Relaxed surfaces of LaRuInH2 (P63/mmc)

Miller indices refer to the conventional cell with roughly a = 4.6 Å, c = 8.8 Å. A slab's termination, or an adsorbate's site, needn't be the most stable one. Unless it was free, the lattice is the bulk crystal's, which may come from another functional.

A (10-12) slab (12 H, 6 In, 6 La and 6 Ru atoms), relaxed in RPBE:
30
Lattice="4.6258 0 0 0 12.0046 0 0 0 24.9127" pbc="T T F"
H 2.313 11.528 8.458
H 2.313 4.551 8.727
In 0 6.685 8.745
Ru 2.313 0.955 9.442
La 0 3.219 9.657
Ru 2.313 5.885 9.824
La 2.313 9.29 9.805
In 0 11.831 9.925
H 2.313 2.443 10.341
H 0 8.567 10.682
H 2.313 7.101 11.082
Ru 0 9.891 11.771
In 2.313 4.176 11.876
H 0 2.11 12.001
La 2.313 0.655 12.456
La 0 6.657 12.456
H 0 11.204 12.912
In 2.313 9.138 13.037
Ru 0 3.423 13.141
H 2.313 6.213 13.831
H 0 4.747 14.231
H 2.313 10.872 14.571
In 0 1.483 14.988
La 2.313 4.024 15.108
Ru 2.313 7.429 15.088
La 0 10.095 15.255
Ru 2.313 0.355 15.471
In 0 6.629 16.168
H 2.313 8.764 16.186
H 2.313 1.786 16.455

A (10-12) slab with N added as an adsorbate (24 H, 12 In, 12 La, 1 N and 12 Ru atoms), relaxed in RPBE with the first 38 atoms held:
61
Lattice="9.2517 0 0 0 12.0046 0 0 0 24.9127" pbc="T T F"
H 2.313 11.528 7.208
H 6.939 11.528 7.208
H 2.313 4.551 7.477
H 6.939 4.551 7.477
In 0 6.685 7.495
In 4.626 6.685 7.495
Ru 2.313 0.955 8.192
Ru 6.939 0.955 8.192
La 0 3.219 8.407
La 4.626 3.219 8.407
Ru 2.313 5.885 8.574
Ru 6.939 5.885 8.574
La 2.313 9.29 8.555
La 6.939 9.29 8.555
In 0 11.831 8.675
In 4.626 11.831 8.675
H 2.313 2.443 9.091
H 6.939 2.443 9.091
H 0 8.567 9.432
H 4.626 8.567 9.432
H 2.313 7.101 9.832
H 6.939 7.101 9.832
Ru 0 9.891 10.521
Ru 4.626 9.891 10.521
In 2.313 4.176 10.626
In 6.939 4.176 10.626
H 0 2.11 10.751
H 4.626 2.11 10.751
La 2.313 0.655 11.206
La 6.939 0.655 11.206
La 0 6.657 11.206
La 4.626 6.657 11.206
H 0 11.204 11.662
H 4.626 11.204 11.662
In 2.313 9.138 11.787
In 6.939 9.138 11.787
Ru 0 3.423 11.891
Ru 4.626 3.423 11.891
H 2.313 6.19 12.407
H 6.939 6.254 12.647
H 4.64 4.75 12.978
H 9.237 4.75 12.978
H 2.313 11.433 13.245
H 6.939 10.816 13.349
In 0.04 1.479 13.788
In 4.585 1.479 13.788
Ru 2.313 7.324 13.754
La 6.939 4.015 13.853
La 2.313 4.145 13.856
Ru 6.939 7.477 13.896
Ru 6.939 0.361 14.124
La 4.679 10.028 14.167
La 9.199 10.028 14.167
Ru 2.313 0.372 14.646
In 4.629 6.592 14.899
In 9.249 6.592 14.899
H 6.939 8.821 14.989
H 6.939 1.79 15.106
H 2.313 8.387 15.066
H 2.313 1.947 15.353
N 2.313 10.861 15.47

A (10-12) slab with N added as an adsorbate (24 H, 12 In, 12 La, 1 N and 12 Ru atoms), relaxed in RPBE with the first 38 atoms held:
61
Lattice="9.2517 0 0 0 12.0046 0 0 0 24.9127" pbc="T T F"
H 2.313 11.528 7.208
H 6.939 11.528 7.208
H 2.313 4.551 7.477
H 6.939 4.551 7.477
In 0 6.685 7.495
In 4.626 6.685 7.495
Ru 2.313 0.955 8.192
Ru 6.939 0.955 8.192
La 0 3.219 8.407
La 4.626 3.219 8.407
Ru 2.313 5.885 8.574
Ru 6.939 5.885 8.574
La 2.313 9.29 8.555
La 6.939 9.29 8.555
In 0 11.831 8.675
In 4.626 11.831 8.675
H 2.313 2.443 9.091
H 6.939 2.443 9.091
H 0 8.567 9.432
H 4.626 8.567 9.432
H 2.313 7.101 9.832
H 6.939 7.101 9.832
Ru 0 9.891 10.521
Ru 4.626 9.891 10.521
In 2.313 4.176 10.626
In 6.939 4.176 10.626
H 0 2.11 10.751
H 4.626 2.11 10.751
La 2.313 0.655 11.206
La 6.939 0.655 11.206
La 0 6.657 11.206
La 4.626 6.657 11.206
H 0 11.204 11.662
H 4.626 11.204 11.662
In 2.313 9.138 11.787
In 6.939 9.138 11.787
Ru 0 3.423 11.891
Ru 4.626 3.423 11.891
H 2.352 6.193 12.428
H 6.851 6.267 12.674
H 4.603 4.75 12.983
H 9.199 4.748 12.977
H 6.987 10.934 13.248
H 2.074 11.433 13.372
Ru 2.131 7.33 13.742
In 0.063 1.464 13.808
In 4.523 1.51 13.775
La 6.904 4.001 13.855
La 2.259 4.147 13.855
Ru 6.889 7.503 13.906
Ru 6.921 0.419 14.132
La 9.113 10.016 14.082
La 4.827 10.133 14.206
Ru 2.367 0.301 14.755
In 4.506 6.701 14.841
In 9.138 6.541 14.956
H 1.844 8.47 14.98
H 6.977 8.835 15.015
H 6.908 1.828 15.143
H 1.972 1.893 15.309
N 3.099 11.021 15.649

A (10-12) slab (24 H, 12 In, 12 La and 12 Ru atoms), relaxed in RPBE with the first 38 atoms held:
60
Lattice="9.2517 0 0 0 12.0046 0 0 0 24.9127" pbc="T T F"
H 2.313 11.528 7.208
H 6.939 11.528 7.208
H 2.313 4.551 7.477
H 6.939 4.551 7.477
In 0 6.685 7.495
In 4.626 6.685 7.495
Ru 2.313 0.955 8.192
Ru 6.939 0.955 8.192
La 0 3.219 8.407
La 4.626 3.219 8.407
Ru 2.313 5.885 8.574
Ru 6.939 5.885 8.574
La 2.313 9.29 8.555
La 6.939 9.29 8.555
In 0 11.831 8.675
In 4.626 11.831 8.675
H 2.313 2.443 9.091
H 6.939 2.443 9.091
H 0 8.567 9.432
H 4.626 8.567 9.432
H 2.313 7.101 9.832
H 6.939 7.101 9.832
Ru 0 9.891 10.521
Ru 4.626 9.891 10.521
In 2.313 4.176 10.626
In 6.939 4.176 10.626
H 0 2.11 10.751
H 4.626 2.11 10.751
La 2.313 0.655 11.206
La 6.939 0.655 11.206
La 0 6.657 11.206
La 4.626 6.657 11.206
H 0 11.204 11.662
H 4.626 11.204 11.662
In 2.313 9.138 11.787
In 6.939 9.138 11.787
Ru 0 3.423 11.891
Ru 4.626 3.423 11.891
H 2.295 6.209 12.586
H 6.929 6.205 12.573
H 4.611 4.744 12.983
H 9.238 4.744 12.983
H 2.322 10.883 13.317
H 6.948 10.882 13.322
In 4.616 1.484 13.744
In 9.237 1.486 13.745
Ru 2.288 7.428 13.838
Ru 6.908 7.419 13.831
La 2.295 4.019 13.862
La 6.922 4.027 13.862
La 0.013 10.102 14.004
La 4.633 10.099 14.002
Ru 2.299 0.362 14.225
Ru 6.925 0.359 14.233
In 4.598 6.642 14.907
In 9.223 6.648 14.901
H 2.289 8.769 14.934
H 6.892 8.751 14.934
H 2.288 1.791 15.213
H 6.912 1.79 15.22

A (10-12) slab (16 H, 8 In, 8 La and 8 Ru atoms), relaxed in r2SCAN with the first 18 atoms held:
40
Lattice="4.5641 0 0 0 11.8777 0 0 0 27.7567" pbc="T T F"
H 0 1.928 11.753
In 2.282 4.085 11.912
Ru 0 10.024 11.912
La 2.282 0.677 12.403
La 0 6.616 12.403
Ru 0 3.208 12.895
In 2.282 9.147 12.895
H 0 11.304 13.053
H 2.282 6.113 13.72
H 0 4.488 14.037
H 2.282 11.175 14.703
In 0 1.455 14.862
Ru 2.282 7.393 14.862
La 2.282 3.985 15.353
La 0 9.924 15.353
Ru 2.282 0.578 15.845
In 0 6.516 15.845
H 2.282 8.674 16.003
H 2.282 11.388 8.32
H 2.282 4.558 8.854
In 0 6.734 8.889
Ru 2.282 0.911 9.311
La 0 3.272 9.656
La 2.282 9.367 9.747
Ru 2.282 5.898 9.924
In 0 11.818 9.967
H 2.282 2.365 10.226
H 0 8.736 10.786
H 2.282 7.15 11.11
H 0 3.452 16.646
H 2.282 1.865 16.97
H 0 8.237 17.531
Ru 0 4.703 17.833
In 2.282 10.661 17.789
La 0 1.235 18.009
La 2.282 7.33 18.101
Ru 0 9.691 18.445
In 2.282 3.868 18.868
H 0 6.043 18.903
H 0 11.091 19.437

A (0001) slab (16 H, 8 In, 8 La and 8 Ru atoms), relaxed in r2SCAN:
40
Lattice="4.5641 0 0 0 7.9053 0 0 0 33.3697" pbc="T T F"
H 2.282 6.757 7.959
La 0 0.028 8.266
H 0 2.462 8.562
Ru 2.282 6.639 9.692
In 0 5.112 9.791
In 2.282 1.368 10.117
Ru 0 2.557 10.268
H 2.282 6.539 11.42
H 0 2.688 11.978
La 0 0.018 12.27
La 2.282 3.935 12.261
H 0 5.296 12.719
H 2.282 1.289 12.781
Ru 0 5.299 14.439
Ru 2.282 1.291 14.497
In 0 2.647 14.457
In 2.282 6.578 14.488
H 2.282 1.327 16.21
H 0 5.267 16.153
La 0 0.026 16.693
La 2.282 3.927 16.677
H 0 2.625 17.159
H 2.282 6.591 17.217
In 2.282 1.306 18.913
Ru 0 2.662 18.873
In 0 5.28 18.881
Ru 2.282 6.559 18.931
H 0 2.664 20.588
H 2.282 6.562 20.651
La 0 0.018 21.109
La 2.282 3.934 21.1
H 2.282 1.264 21.391
H 0 5.319 21.949
Ru 2.282 1.396 23.102
In 0 2.585 23.253
In 2.282 6.746 23.578
Ru 0 5.219 23.678
H 2.282 1.491 24.807
La 2.282 3.924 25.104
H 0 5.101 25.411

A (10-13) slab (40 H, 20 In, 20 La and 20 Ru atoms), relaxed in r2SCAN:
100
Lattice="9.1283 0 0 2.2821 14.8053 0 0 0 27.4735" pbc="T T F"
La 11.359 14.486 8.173
In 2.632 1.932 8.428
H 9.642 3.608 8.351
In 6.375 2.174 8.606
H 9.145 6.947 8.582
Ru 4.322 3.905 8.688
H 4.671 7.047 8.716
Ru 9.048 2.14 9.017
In 2.317 8.976 9.03
In 6.896 9.278 8.969
H 6.896 11.289 9.014
H 4.454 13.795 9.005
H 9.162 13.804 9.02
La 2.499 5.337 9.068
H 2.269 12.085 9.13
La 6.863 5.923 9.253
Ru 9.125 8.106 9.858
H 5.108 4.566 9.992
Ru 4.657 8.228 9.954
La 4.568 11.545 10.221
Ru 2.11 0.107 10.306
Ru 6.977 0.165 10.286
La 9.145 11.545 10.258
In 6.83 14.124 10.783
H 7.054 4.093 11.04
H 2.254 3.906 11.152
H 9.107 9.162 11.219
H 4.645 9.266 11.326
H 6.908 10.878 11.327
In 2.253 13.79 11.333
La 9.108 2.492 11.415
La 4.457 2.726 11.44
H 2.313 10.771 11.488
In 4.591 6.121 11.624
In 9.25 6.094 11.581
H 2.209 1.166 11.674
H 6.885 1.215 11.657
Ru 6.95 5.09 12.418
Ru 2.313 4.994 12.467
La 6.905 8.408 12.487
La 2.359 8.461 12.514
Ru 6.924 12.065 12.542
Ru 2.325 11.734 12.909
H 4.529 0.926 13.272
In 4.754 10.873 13.446
In 9.066 10.838 13.531
H 9.106 0.631 13.587
H 4.54 7.702 13.678
H 9.177 7.683 13.67
La 4.564 14.293 13.737
La 9.128 14.293 13.737
H 2.306 6.079 13.796
H 6.798 6.099 13.803
In 6.909 2.944 13.942
H 6.868 13.151 13.886
In 2.092 2.909 14.027
H 2.318 12.856 14.201
Ru 4.521 2.048 14.564
Ru 9.051 1.716 14.931
La 4.487 5.32 14.959
La 9.07 5.373 14.987
Ru 4.533 8.788 15.007
Ru 9.025 8.691 15.055
In 2.256 7.661 15.849
H 4.637 12.615 15.799
H 9.089 12.567 15.816
In 6.724 7.688 15.893
H 4.533 3.011 15.986
La 2.39 11.056 16.034
H 9.067 2.904 16.146
H 2.201 4.516 16.147
La 6.867 11.29 16.059
In 6.875 14.797 16.14
H 6.868 4.619 16.254
H 4.592 9.875 16.322
H 8.92 9.689 16.434
In 2.299 14.463 16.691
La 6.83 2.237 17.215
Ru 8.998 13.617 17.188
Ru 4.736 13.675 17.167
La 2.278 2.237 17.252
Ru 2.189 5.554 17.52
H 1.738 9.216 17.481
Ru 6.85 5.676 17.616
La 9.112 7.859 18.221
H 4.577 1.697 18.344
In 4.529 4.806 18.444
La 4.347 8.445 18.405
H 9.079 2.492 18.459
In 9.079 4.503 18.504
Ru 6.926 11.642 18.457
H 4.675 14.792 18.468
H 9.095 14.783 18.454
H 2.175 6.734 18.758
Ru 2.524 9.876 18.786
H 6.83 6.835 18.892
In 9.6 11.608 18.867
In 4.214 11.849 19.045
H 6.333 10.174 19.123
La 6.898 14.101 19.301

A (11-24) slab (28 H, 14 In, 14 La and 14 Ru atoms), relaxed in r2SCAN with the first 30 atoms held:
70
Lattice="7.9053 0 0 0 12.7244 0 0 0 27.6402" pbc="T T F"
H 5.27 2.553 11.871
H 2.635 8.915 11.871
La 0 2.902 12.23
In 1.318 6.083 12.23
Ru 6.588 6.083 12.23
La 0 9.264 12.23
Ru 1.318 12.445 12.23
In 6.588 12.445 12.23
H 2.635 3.251 12.59
H 5.27 9.613 12.59
H 1.318 0.916 13.461
H 6.588 7.278 13.461
La 3.953 1.265 13.82
Ru 2.635 4.446 13.82
In 5.27 4.446 13.82
La 3.953 7.627 13.82
In 2.635 10.808 13.82
Ru 5.27 10.808 13.82
H 6.588 1.614 14.179
H 1.318 7.976 14.179
H 2.635 5.641 15.051
H 5.27 12.003 15.051
In 1.318 2.809 15.41
Ru 6.588 2.809 15.41
La 0 5.99 15.41
Ru 1.318 9.171 15.41
In 6.588 9.171 15.41
La 0 12.352 15.41
H 5.27 6.339 15.769
H 2.635 12.701 15.769
H 0.687 1.831 8.231
H 7.219 8.193 8.231
In 6.308 3.115 9.011
In 1.597 9.477 9.011
H 5.234 0.088 9.431
Ru 0.964 3.02 9.429
La 0.158 6.178 9.353
H 2.672 6.45 9.431
Ru 6.941 9.383 9.429
La 7.747 12.54 9.353
In 2.65 1.336 10.523
H 1.358 4.319 10.493
In 5.255 7.698 10.523
H 6.547 10.682 10.493
Ru 5.261 1.317 10.626
Ru 2.645 7.68 10.626
La 3.801 4.551 10.783
La 4.105 10.913 10.783
H 6.546 4.887 11.023
H 1.36 11.249 11.023
H 6.546 4.005 16.617
H 1.36 10.367 16.617
La 3.801 4.341 16.857
La 4.105 10.703 16.857
Ru 2.645 1.212 17.015
Ru 5.261 7.574 17.015
In 5.255 1.193 17.117
H 1.358 4.572 17.147
In 2.65 7.556 17.117
H 6.547 10.934 17.147
H 2.672 2.441 18.209
Ru 0.964 5.871 18.212
H 5.234 8.803 18.209
Ru 6.941 12.233 18.212
La 0.158 2.714 18.287
La 7.747 9.076 18.287
In 6.308 5.777 18.629
In 1.597 12.139 18.629
H 7.219 0.698 19.409
H 0.687 7.061 19.409

A (10-11) slab (24 H, 12 In, 12 La and 12 Ru atoms), relaxed in r2SCAN:
60
Lattice="4.5641 0 0 0 19.4123 0 0 0 26.4702" pbc="T T F"
In 0 7.088 8.036
In 2.282 16.78 8.055
La 0 19.401 8.269
H 2.282 4.857 8.591
H 0 14.856 8.721
H 2.282 19.149 9.148
Ru 2.282 6.459 9.225
Ru 0 16.448 9.347
La 0 4.069 9.692
Ru 2.282 1.294 9.841
H 0 10.045 9.815
La 2.282 13.769 9.949
H 2.282 8.016 9.966
H 0 17.946 10.198
Ru 0 11.651 10.401
H 2.282 2.904 10.465
H 0 13.328 10.792
In 2.282 10.552 11.019
In 0 1.021 11.232
La 0 8.029 11.379
La 2.282 17.86 11.447
In 2.282 5.516 11.67
In 0 15.374 11.813
H 0 3.278 12.098
H 2.282 13.373 12.469
H 2.282 7.739 12.719
Ru 0 4.843 12.799
H 0 17.897 12.945
Ru 2.282 14.965 13.101
La 2.282 2.439 13.235
La 0 12.145 13.235
Ru 2.282 9.325 13.369
H 0 6.392 13.526
Ru 0 0.034 13.671
H 2.282 16.551 13.751
H 2.282 10.916 14.001
H 0 1.599 14.373
In 0 8.916 14.657
In 2.282 18.774 14.801
La 2.282 6.429 15.023
La 0 16.261 15.091
In 0 3.856 15.238
In 2.282 13.738 15.451
H 0 10.961 15.678
H 2.282 1.973 16.005
Ru 0 12.638 16.069
H 0 6.343 16.272
La 2.282 10.521 16.521
H 2.282 16.273 16.504
Ru 2.282 3.583 16.629
H 0 14.245 16.655
La 0 0.809 16.778
Ru 0 7.842 17.123
Ru 2.282 17.831 17.245
H 2.282 5.14 17.323
H 0 9.433 17.749
H 2.282 0.02 17.879
La 0 4.889 18.201
In 2.282 7.509 18.415
In 0 17.202 18.434

A (20-23) slab (28 H, 14 In, 14 La and 14 Ru atoms), relaxed in r2SCAN with the first 25 atoms held:
70
Lattice="4.5641 0 0 2.2821 21.3297 0 0 0 27.6775" pbc="T T F"
H 4.564 17.251 11.644
Ru 2.282 20.242 12.059
La 2.282 1.487 12.196
Ru 4.564 4.062 12.333
H 2.282 7.053 12.748
In 4.564 14.36 12.88
H 4.564 0.338 13.013
H 2.282 12.202 13.022
La 2.282 16.935 13.017
In 4.564 19.509 13.154
H 4.564 5.487 13.286
Ru 2.282 8.478 13.702
La 4.564 11.053 13.839
Ru 2.282 13.628 13.976
H 4.564 16.619 14.391
In 4.564 2.597 14.523
H 2.282 0.438 14.665
La 2.282 5.171 14.66
H 2.282 9.904 14.655
In 4.564 7.746 14.797
H 2.282 15.053 14.929
Ru 4.564 18.044 15.345
La 2.282 20.619 15.482
Ru 2.282 1.864 15.618
H 4.564 4.855 16.034
In 4.564 6.953 7.83
H 2.283 4.863 8.147
H 4.565 21.116 8.317
La 2.282 9.554 8.498
Ru 2.282 6.349 9.001
Ru 2.282 1.307 9.114
La 4.564 3.68 9.159
H 4.564 9.102 9.372
In 2.282 16.63 9.512
H 2.282 2.869 9.829
H 4.564 14.361 9.775
In 4.564 0.421 9.884
La 4.565 19.306 9.995
H 2.282 7.7 10.066
Ru 4.564 10.56 10.255
La 2.282 13.339 10.653
Ru 4.564 15.834 10.651
H 4.564 12.109 11.036
H 2.282 18.812 11.114
In 2.282 4.878 11.247
H 4.564 2.634 11.418
La 4.564 7.401 11.36
In 2.282 10.01 11.582
H 4.564 9.577 16.131
In 2.281 12.224 16.231
La 4.563 14.734 16.299
H 4.564 19.464 16.27
In 2.282 17.277 16.41
H 2.282 3.296 16.552
Ru 4.563 11.146 16.81
La 2.283 8.92 16.912
Ru 4.565 6.236 17.04
H 4.561 12.637 17.637
H 2.28 14.476 17.604
La 4.564 2.827 17.67
In 2.282 0.374 17.798
H 4.564 7.716 17.904
H 2.282 19.31 17.853
In 2.283 5.585 18.174
La 4.564 18.426 18.549
Ru 2.28 15.881 18.612
Ru 2.282 20.864 18.573
H 4.564 1.051 19.382
H 2.28 17.329 19.544
In 4.562 15.105 19.695
